Relaxed surfaces of Ba5Pt2In (I4/mcm)

Miller indices refer to the conventional cell with roughly a = 8.4 Å, c = 16.4 Å. A slab's termination, or an adsorbate's site, needn't be the most stable one. Unless it was free, the lattice is the bulk crystal's, which may come from another functional.

A (101) slab with Ba beyond the crystal's formula (16 Ba, 3 In and 6 Pt atoms, net moment 0.4 μB), relaxed in r2SCAN:
25
Lattice="8.632 0 0 -4.316 9.1548 0 0 0 27.8107" pbc="T T F"
Ba 2.139 1.789 7.983
Ba 1.503 6.728 8.543
Ba -2.825 6.247 9.537
Pt -0.849 8.71 9.526
In 0.08 3.78 10.104
Ba 6.037 1.262 10.384
Pt 3.216 7.545 11.159
Ba 1.396 0.56 11.753
Ba 0.085 7.235 12.147
Ba 2.924 4.523 12.156
Pt 5.406 6.643 12.838
Ba -1.431 3.984 13.403
In 4.452 1.525 13.905
Ba 2.885 8.222 14.408
Pt 1.09 5.563 14.973
Ba 4.401 4.97 15.663
Ba -1.392 7.682 15.654
Ba 1.396 2.49 16.058
Pt -1.1 4.661 16.652
Ba 6.037 1.789 17.426
In 4.396 8.426 17.707
Pt 3.467 3.495 18.285
Ba 1.491 5.958 18.274
Ba 5.819 5.477 19.268
Ba 2.139 1.261 19.828

A (101) slab with Ba12Pt2 beyond the crystal's formula (42 Ba, 6 In and 14 Pt atoms, net moment 0.7 μB), relaxed in r2SCAN:
62
Lattice="10.1211 0 0 -2.7592 15.6156 0 0 0 31.6169" pbc="T T F"
Ba 3.976 3.144 7.934
Ba 0.006 1.528 8.205
Ba 7.371 4.882 8.282
Ba 4.368 8.887 8.399
Pt 4.792 6.017 9.498
Ba 5.032 13.398 9.641
In 7.031 1.556 9.898
Ba 1.573 5.547 9.94
Ba 1.004 15.428 10.262
Pt 2.022 2.408 10.383
Ba 7.463 7.926 10.825
Pt 5.484 10.411 11.053
Ba -1.764 11.931 11.496
Ba 4.733 3.863 11.805
Ba 0.1 0.167 11.956
Ba 2.598 11.336 12.125
Ba 3.968 7.648 12.214
Ba 9.064 3.768 12.335
Pt 5.592 12.948 12.735
Pt 1.868 5.163 13.196
Ba 6.667 0.068 13.342
Ba 0.248 7.812 13.745
In 0.493 14.156 13.662
In 6.921 6.226 13.993
Ba 6.088 9.941 14.289
Ba 2.27 2.113 14.435
Pt 2.878 9.536 14.735
Pt 9.182 1.61 14.879
Ba 7.268 14.132 15.424
Ba 3.739 12.65 15.637
Ba 3.524 6.209 15.752
Ba 0.157 11.142 15.865
Ba -0.058 4.701 15.979
Ba 6.534 3.219 16.193
Pt 7.379 0.126 16.738
Pt 0.803 7.815 16.882
Ba 1.411 15.238 17.182
Ba 7.714 7.41 17.328
In 6.881 11.125 17.623
Ba 3.433 9.539 17.871
In 3.188 3.195 17.955
Ba -0.227 1.667 18.275
Pt 1.813 12.188 18.421
Pt 8.21 4.403 18.882
Ba 4.738 13.582 19.282
Ba -0.287 9.703 19.403
Ba 1.083 6.015 19.492
Ba 6.34 1.568 19.661
Ba -1.052 13.488 19.812
Ba 5.445 5.42 20.121
Pt 8.318 6.94 20.564
Ba 6.339 9.424 20.792
Pt 1.659 14.943 21.234
Ba 2.677 1.923 21.355
In 9.53 0.18 21.719
Ba 2.108 11.804 21.677
Ba 8.77 3.953 21.976
Pt -1.111 11.334 22.119
Ba -0.687 8.464 23.218
Ba 6.431 12.469 23.334
Ba 6.434 0.208 23.412
Ba -0.295 14.207 23.683

A (101) slab with Ba3 beyond the crystal's formula (18 Ba, 3 In and 6 Pt atoms, net moment 1 μB), relaxed in r2SCAN:
27
Lattice="8.632 0 0 -4.316 9.1548 0 0 0 27.8107" pbc="T T F"
Ba 4.261 2.24 8.061
Ba 1.23 4.67 8.064
Ba 3.354 8.887 8.244
Pt 1.243 1.727 9.333
Ba -1.419 8.075 9.793
In 4.219 5.71 9.913
Pt 5.551 0.698 10.558
Ba -1.511 3.379 10.634
Ba 2.914 2.606 11.755
Ba 8.557 0.137 12.016
Ba 1.368 6.684 12.16
Pt -1.285 8.574 13.068
Ba 5.612 5.988 13.506
In -0.067 3.56 13.905
Ba 5.612 1.132 14.304
Pt 3.031 7.7 14.742
Ba 1.368 0.436 15.651
Ba -0.075 6.983 15.795
Ba 2.914 4.514 16.056
Ba -1.511 3.741 17.176
Pt 5.551 6.422 17.253
In 4.219 1.41 17.898
Ba 2.897 8.2 18.018
Pt 1.243 5.393 18.478
Ba -0.962 7.388 19.567
Ba 1.23 2.45 19.746
Ba 4.261 4.88 19.75

A (101) slab (40 Ba, 8 In and 16 Pt atoms, net moment 0.2 μB), relaxed in r2SCAN:
64
Lattice="10.1211 0 0 -2.7592 15.6156 0 0 0 31.025" pbc="T T F"
Ba -2.058 12.992 7.697
Ba 8.839 3.689 8.322
Ba 2.651 11.457 8.284
Pt 1.378 4.917 9.119
Ba 0.211 7.803 9.293
Pt 5.459 12.728 9.258
Ba 4.085 15.516 9.326
In 0.627 14.03 9.83
Ba 2.109 1.912 9.941
In 7.133 6.252 10.051
Ba 5.968 9.719 10.133
Pt 2.659 9.466 10.83
Pt 9.064 1.706 10.889
Ba 3.585 6.27 10.926
Ba 7.267 14.17 11.448
Ba 0.062 4.704 11.852
Ba 0.099 11.106 11.909
Ba 3.726 12.463 11.895
Ba 6.519 3.3 12.036
Pt 0.964 7.959 12.578
Pt 7.375 0.128 12.654
Ba 7.879 7.5 13.219
Ba 1.448 15.33 13.155
In 3.164 3.284 13.505
In 6.873 11.057 13.58
Ba 3.544 9.382 14.047
Ba -0.163 1.71 14.091
Pt 1.827 12.273 14.646
Pt 8.242 4.467 14.682
Ba 1.166 5.937 15.257
Ba 4.804 13.683 15.296
Ba 0.003 9.587 15.454
Ba 6.438 1.692 15.571
Ba -1.123 13.211 15.728
Ba 5.274 5.342 15.768
Pt 8.319 6.811 16.343
Pt 1.854 14.621 16.379
Ba 6.603 9.569 16.934
Ba 2.896 1.896 16.978
In 9.689 0.221 17.445
In 3.277 7.994 17.52
Ba 8.682 3.779 17.806
Ba 2.233 11.564 17.87
Pt 5.476 3.319 18.446
Pt -0.935 11.15 18.37
Ba -0.079 7.978 18.989
Ba 6.341 0.173 19.116
Ba -0.045 14.432 19.13
Ba 6.378 6.574 19.172
Ba 6.535 12.724 19.577
Ba 2.855 5.008 20.099
Pt 7.497 9.572 20.136
Pt 3.781 1.812 20.195
Ba 0.472 1.56 20.892
In -0.693 5.027 20.974
Ba 4.331 9.366 21.084
In 3.054 12.864 21.195
Ba 6.229 3.475 21.732
Ba -0.404 11.378 21.699
Pt -1.778 14.166 21.767
Pt 5.062 6.361 21.906
Ba 7.722 7.59 22.703
Ba 1.03 15.437 22.741
Ba 5.739 13.902 23.328

A (101) slab with Ba7In beyond the crystal's formula (32 Ba, 6 In and 10 Pt atoms, net moment 2.2 μB), relaxed in r2SCAN:
48
Lattice="8.632 0 0 0 18.3095 0 0 0 27.8107" pbc="T T F"
Ba 1.126 4.357 7.941
Ba 4.427 2.33 8.128
Ba 7.733 17.939 8.328
Ba 2.474 8.51 8.509
Pt 1.343 1.592 9.396
Ba 6.998 7.894 9.542
Ba 3.068 17.219 9.836
In 4.157 5.615 9.887
In 0.086 15.065 10.325
Ba 2.562 12.47 10.408
Pt 5.655 0.632 10.603
Ba 7.226 3.279 10.707
Pt 0.984 9.612 11.031
Ba 7.163 11.829 11.372
Ba 3.043 2.532 11.806
Ba 0.044 0.108 12.098
Ba 1.381 6.519 12.137
Ba 4.165 9.227 12.056
Ba 5.796 15.822 12.346
Pt 7.455 8.671 12.657
Pt 3.137 17.74 13.111
Ba 5.745 6.036 13.373
Ba 1.347 15.054 13.61
In 8.622 3.56 13.905
In 4.363 12.715 13.905
Ba 1.347 10.375 14.201
Ba 5.745 1.084 14.438
Pt 3.137 7.689 14.7
Pt 7.455 16.758 15.154
Ba 5.796 9.607 15.465
Ba 1.381 0.601 15.674
Ba 0.044 7.012 15.712
Ba 4.165 16.203 15.755
Ba 3.043 4.588 16.005
Ba 7.163 13.601 16.439
Pt 0.984 15.818 16.78
Ba 7.226 3.841 17.104
Pt 5.655 6.488 17.208
Ba 2.562 12.96 17.402
In 0.086 10.365 17.486
In 4.157 1.505 17.924
Ba 3.068 8.21 17.975
Ba 6.998 17.536 18.269
Pt 1.343 5.528 18.415
Ba 2.474 16.919 19.302
Ba 7.733 7.49 19.483
Ba 4.427 4.79 19.683
Ba 1.126 2.763 19.87

A (101) slab with Ba13In beyond the crystal's formula (38 Ba, 6 In and 10 Pt atoms, net moment 1.4 μB), relaxed in r2SCAN:
54
Lattice="10.1211 0 0 2.7592 15.6156 0 0 0 31.025" pbc="T T F"
Ba 3.976 15.584 7.703
Ba 6.549 1.151 7.976
Ba 4.245 4.946 9.336
Ba 10.962 13.168 9.481
In 3.52 1.545 9.834
Ba 6.487 11.683 9.84
Pt 8.821 0.509 9.856
Ba 10.246 3.196 9.999
Ba 7.455 6.797 11.364
Ba 3.843 14.804 11.571
Ba 6.672 2.881 11.73
Ba 3.056 10.848 11.879
Ba 8.264 14.882 11.928
Ba 1.767 7.015 11.992
Pt 4.738 5.606 12.543
Pt 11.201 13.322 12.722
Ba 3.051 2.99 13.206
Ba 9.412 10.726 13.236
In 9.669 4.574 13.429
In 6.032 12.309 13.4
Ba 8.842 0.886 14.135
Ba 5.193 8.658 14.172
Pt 2.018 9.1 14.394
Pt 5.709 1.318 14.465
Ba 6.309 4.56 15.227
Ba 2.593 12.314 15.352
Ba 2.759 6.072 15.512
Ba 9.199 13.88 15.512
Ba 5.684 15.447 15.673
Ba 9.33 7.585 15.798
Pt 3.501 3.045 16.631
Pt 9.93 10.827 16.56
Ba 10.446 3.487 16.853
Ba 6.798 11.258 16.89
In 5.97 7.571 17.596
In 12.366 15.451 17.625
Ba 6.227 1.418 17.789
Ba 2.468 9.155 17.819
Pt 7.197 14.438 18.303
Pt 10.901 6.539 18.482
Ba 3.751 5.13 19.033
Ba 2.462 1.297 19.146
Ba 10.134 12.878 19.097
Ba 8.967 9.263 19.295
Ba 4.435 12.956 19.454
Ba 8.185 5.347 19.661
Ba 5.394 8.949 21.026
Ba 9.153 0.461 21.185
In 1.999 10.6 21.191
Pt 6.819 11.636 21.169
Ba 7.437 14.592 21.544
Ba 1.273 7.199 21.689
Ba 9.09 10.993 23.049
Ba 4.302 12.176 23.322

A (101) slab with Ba11Pt4 beyond the crystal's formula (21 Ba, 2 In and 8 Pt atoms, net moment 0.6 μB), relaxed in r2SCAN:
31
Lattice="8.632 0 0 -4.316 9.1548 0 0 0 31.025" pbc="T T F"
Ba 1.225 7.203 7.735
Ba 0.815 0.961 7.768
Pt -1.21 8.66 9.186
Ba 5.43 6.316 9.356
Pt 3.104 8.347 9.814
Ba 5.415 1.541 9.915
Ba 1.216 0.404 11.618
Ba 0.124 7.342 11.655
Ba 2.929 4.598 11.954
Pt 5.499 6.542 12.754
Ba -1.45 3.961 13.216
In 4.344 1.551 13.527
Ba 2.853 8.302 14.09
Pt 1.168 5.628 14.461
Ba -1.424 7.616 15.279
Ba 4.316 5.085 15.512
Ba 1.424 2.554 15.746
Pt -1.168 4.543 16.564
Ba 5.779 1.869 16.935
In 4.288 8.62 17.498
Ba 1.45 6.21 17.809
Pt 3.133 3.628 18.271
Ba 5.703 5.573 19.071
Ba 3.1 0.612 19.407
Ba -0.124 2.828 19.37
Ba 3.217 8.629 21.11
Pt 5.528 1.823 21.211
Ba 3.201 3.854 21.668
Pt 1.21 1.511 21.839
Ba 3.501 0.055 23.257
Ba -1.225 2.968 23.29

A (101) slab with Ba5 beyond the crystal's formula (20 Ba, 3 In and 6 Pt atoms, net moment 2.8 μB), relaxed in r2SCAN:
29
Lattice="8.632 0 0 -4.316 9.1548 0 0 0 30.2028" pbc="T T F"
Ba -1.482 3.539 7.95
Ba -4.003 8.771 8.95
Ba 2.823 2.671 9.189
Ba 0.928 6.996 9.296
Pt -1.26 8.811 10.506
In 0.059 3.815 11.116
Ba 5.698 5.961 11.22
Ba 5.901 1.339 11.591
Pt 3.066 7.792 11.659
Ba 1.342 0.615 12.82
Ba 0.136 7.285 13.139
Ba 2.916 4.577 13.47
Pt -3.03 6.515 14.329
Ba -1.274 3.927 14.756
In 4.427 1.525 15.101
Ba 3.042 8.279 15.447
Pt 1.286 5.69 15.874
Ba -1.4 7.628 16.733
Ba 4.452 4.92 17.064
Ba 1.342 2.436 17.383
Pt -1.25 4.413 18.543
Ba 5.901 1.712 18.612
Ba 1.382 6.244 18.983
In 4.375 8.39 19.087
Pt 3.056 3.394 19.696
Ba 5.244 5.209 20.906
Ba 2.823 0.379 21.013
Ba 0.312 3.434 21.252
Ba 2.834 8.666 22.253

A (101) slab with Ba10 beyond the crystal's formula (40 Ba, 6 In and 12 Pt atoms, net moment 3.4 μB), relaxed in r2SCAN:
58
Lattice="8.632 0 0 0 18.3095 0 0 0 31.8472" pbc="T T F"
Ba 3.217 13.526 8.062
Ba 2.98 8.691 8.737
Ba 7.188 7.4 9.912
Ba 4.349 4.754 9.952
Ba 8.427 14.948 10.024
Ba 3.014 17.217 10.051
Ba 0.764 2.752 10.213
Ba 5.88 11.68 10.492
Pt 3.042 14.091 10.974
Pt 7.277 4.615 11.403
Ba 1.479 11.363 11.63
In 4.419 8.717 11.929
In 0.024 17.974 12.038
Ba 5.713 1.84 12.059
Ba 1.541 6.387 12.499
Pt 2.987 3.622 12.577
Ba 5.684 15.567 12.621
Pt 7.499 12.941 12.796
Ba 1.458 14.857 13.62
Ba 5.625 5.633 13.757
Ba 4.404 12.274 14.036
Ba 0.079 3.215 14.069
Ba 7.36 9.672 14.165
Ba 2.847 0.58 14.266
Pt 1.276 11.683 14.943
Pt 5.597 2.475 15.206
Ba 2.982 9.029 15.454
Ba 7.35 18.161 15.621
In 0.117 6.61 15.924
In 4.312 15.765 15.924
Ba 7.35 13.37 16.226
Ba 2.982 4.192 16.393
Pt 5.597 10.746 16.641
Pt 1.276 1.538 16.904
Ba 2.847 12.641 17.581
Ba 7.36 3.549 17.682
Ba 4.404 0.947 17.811
Ba 0.079 10.006 17.778
Ba 5.625 7.587 18.09
Ba 1.458 16.673 18.227
Pt 7.499 0.279 19.052
Ba 5.684 15.963 19.227
Ba 1.541 6.834 19.348
Pt 2.987 9.599 19.271
Ba 5.713 11.38 19.788
In 0.024 13.556 19.809
In 4.419 4.504 19.918
Ba 1.479 1.858 20.218
Pt 7.277 8.606 20.444
Pt 3.042 17.44 20.873
Ba 5.88 1.541 21.355
Ba 0.764 10.469 21.635
Ba 3.014 14.314 21.797
Ba 8.427 16.583 21.823
Ba 7.188 5.821 21.935
Ba 4.349 8.467 21.896
Ba 2.98 4.53 23.11
Ba 3.217 18.004 23.785

A (101) slab with Ba4In beyond the crystal's formula (19 Ba, 4 In and 6 Pt atoms, net moment 0.3 μB), relaxed in r2SCAN:
29
Lattice="8.632 0 0 -4.316 9.1548 0 0 0 30.433" pbc="T T F"
Ba 1.725 6.184 8.076
Ba -2.784 5.937 9.159
Ba 6.046 1.145 9.746
In -0.074 3.748 9.782
Pt 3.265 7.472 10.512
Ba 1.411 0.557 10.806
Ba 2.892 4.442 11.735
Ba 0.142 7.141 11.655
Pt 5.385 6.642 12.275
Ba -1.541 3.882 12.952
In 4.3 1.419 13.179
Ba 2.983 8.355 13.771
Pt 1.078 5.585 14.366
Ba -1.504 7.679 14.99
Ba 4.316 5.085 15.217
Ba 1.504 2.491 15.443
Pt -1.078 4.585 16.067
Ba 5.649 1.816 16.662
In 4.332 8.751 17.254
Ba 1.541 6.289 17.481
Pt 3.247 3.528 18.158
Ba 5.74 5.728 18.698
Ba -0.142 3.029 18.778
Ba 2.905 0.459 19.627
Pt 5.367 2.699 19.921
In 0.074 6.423 20.651
Ba 2.586 9.025 20.687
Ba 2.784 4.233 21.274
Ba -1.725 3.986 22.357

A (101) slab with BaIn2 beyond the crystal's formula (16 Ba, 5 In and 6 Pt atoms, net moment 0.6 μB), relaxed in r2SCAN:
27
Lattice="8.632 0 0 -4.316 9.1548 0 0 0 27.8107" pbc="T T F"
Ba 1.806 4.158 7.935
Ba 2.892 8.932 8.429
In 4.168 1.87 8.772
Pt 1.27 1.565 9.388
Ba -1.464 7.956 9.561
In 4.172 5.721 10.089
Ba 7.002 3.29 10.479
Pt 5.318 0.522 10.93
Ba 2.823 2.645 11.836
Ba 0.013 0.067 12.005
Ba 1.406 6.606 12.23
Pt -1.064 8.672 12.848
Ba -2.846 6.039 13.52
In -0.184 3.56 13.905
Ba 5.786 1.081 14.291
Pt 3.252 7.603 14.963
Ba 1.406 0.514 15.581
Ba 0.013 7.053 15.806
Ba 2.823 4.475 15.975
Pt 5.318 6.598 16.88
Ba -1.629 3.83 17.331
In 4.172 1.399 17.722
Ba 2.852 8.319 18.25
Pt 1.27 5.555 18.423
In 4.168 5.25 19.039
Ba -1.424 7.343 19.381
Ba 1.806 2.962 19.876

A (101) slab with Ba22Pt6 beyond the crystal's formula (42 Ba, 4 In and 14 Pt atoms, net moment 2.4 μB), relaxed in r2SCAN:
60
Lattice="8.632 0 0 0 18.3095 0 0 0 31.6169" pbc="T T F"
Ba 3.999 2.075 7.3
Ba 5.596 16.453 8.332
Ba 1.648 6.225 8.388
Ba 0.137 1.28 8.458
Pt 3.169 18.243 9.395
Ba 5.666 6.014 9.614
Ba 1.325 15.71 9.583
Ba 1.636 10.346 10.204
Pt 7.469 17.338 10.589
Pt 3.068 7.532 10.784
Ba 5.583 1.485 10.861
Ba 5.718 9.648 11.42
Ba 1.391 0.509 12.041
Ba 0.092 7.204 12.05
Ba 7.382 13.973 12.136
Ba 2.963 4.527 12.232
Ba 4.389 16.516 12.176
Pt 5.566 6.597 12.791
Pt 1.286 15.795 13.064
In 0.004 10.705 13.523
Ba 2.871 13.14 13.464
Ba 7.256 3.966 13.667
In 4.33 1.537 14.148
Ba 3.003 8.31 14.075
Ba 7.256 17.541 14.529
Pt 1.217 5.626 14.726
Pt 5.56 14.86 14.737
Ba 7.2 7.664 15.443
Ba 4.316 5.085 15.808
Ba 5.722 11.75 15.835
Ba 0 14.24 15.808
Ba 2.91 16.73 15.782
Ba 1.432 2.506 16.173
Pt 7.415 4.544 16.891
Pt 3.072 13.62 16.879
Ba 1.376 10.939 17.088
Ba 5.629 1.86 17.542
In 4.302 8.634 17.469
Ba 1.376 6.205 17.95
In 8.627 17.775 18.094
Ba 5.761 15.34 18.153
Pt 7.346 12.685 18.553
Pt 3.066 3.574 18.826
Ba 5.669 5.643 19.385
Ba 4.243 11.964 19.441
Ba 1.25 14.507 19.48
Ba 8.54 2.967 19.567
Ba 7.241 9.662 19.576
Ba 2.914 0.523 20.197
Pt 5.564 2.638 20.833
Ba 3.049 8.685 20.756
Pt 1.163 11.142 21.028
Ba 6.996 18.134 21.413
Ba 2.966 4.157 22.003
Ba 7.306 12.769 22.034
Pt 5.462 10.237 22.222
Ba 6.984 3.945 23.228
Ba 8.495 8.891 23.159
Ba 3.036 12.027 23.285
Ba 4.633 8.095 24.317
